Relaxed point defects in Sr8Mn8O21 (P2/m)

Each is one defect in a periodic cell, named by the atoms that it adds and removes. Nearby atoms may have rearranged, and its site needn't be the most stable one. Unless it was free, the lattice is the bulk crystal's, which may come from another functional.

One O vacancy (Mn16O41Sr16), relaxed in r2SCAN+U:
73
Lattice="5.4847 -7.6208 0.0083 0 15.2416 0 -0.0211 0 10.8414" pbc="T T T"
O 0 3.81 0
O 2.743 7.621 0.004
O 0 11.431 0
O 5.426 0 0.06
O 1.585 -1.904 1.131
O 1.585 1.904 1.131
Mn 1.435 0 1.306
Mn 1.401 3.791 1.345
O 1.465 5.712 1.266
Mn 1.45 7.621 1.338
O 1.465 9.53 1.266
Mn 1.401 11.45 1.345
Sr 4.236 -5.794 1.398
Sr 4.236 5.794 1.398
Sr 4.305 -1.915 1.471
Sr 4.305 1.915 1.471
O 2.897 -3.821 2.479
O 2.883 0 2.501
O 2.897 3.821 2.479
O 2.819 7.621 2.615
O 0.112 0 2.906
O 0.186 7.621 2.853
O 0.15 3.779 2.963
O 0.15 11.463 2.963
Sr 1.546 -1.897 3.953
Sr 1.546 1.897 3.953
Sr 1.559 5.707 3.955
Sr 1.559 9.534 3.955
Mn 4.162 -3.82 4.106
Mn 4.166 0 4.084
Mn 4.162 3.82 4.106
Mn 4.156 7.621 4.123
O 4.321 -5.721 4.323
O 4.327 -1.884 4.275
O 4.327 1.884 4.275
O 4.321 5.721 4.323
O 2.732 -3.786 5.425
O 2.732 0 5.425
O 2.732 3.786 5.425
O 2.732 7.621 5.425
O 1.143 5.721 6.526
O 1.143 9.521 6.526
O 1.137 1.884 6.574
O 1.137 13.357 6.574
Mn 1.302 3.82 6.743
Mn 1.308 7.621 6.726
Mn 1.302 11.422 6.743
Mn 1.298 0 6.765
Sr 3.918 -1.897 6.896
Sr 3.918 1.897 6.896
Sr 3.904 5.707 6.895
Sr 3.904 9.534 6.895
O 5.313 -3.779 7.886
O 5.352 0 7.943
O 5.313 3.779 7.886
O 5.278 7.621 7.997
O 2.645 7.621 8.235
O 2.58 0 8.349
O 2.567 3.821 8.371
O 2.567 11.421 8.371
Sr 1.158 1.915 9.378
Sr 1.158 13.326 9.378
Mn 4.063 -3.791 9.505
Mn 4.029 0 9.544
Mn 4.063 3.791 9.505
Sr 1.228 5.794 9.451
Mn 4.014 7.621 9.511
Sr 1.228 9.448 9.451
O 3.999 5.712 9.584
O 3.999 9.53 9.584
O 3.879 -1.904 9.718
O 3.879 1.904 9.718
O 0.037 0 10.79
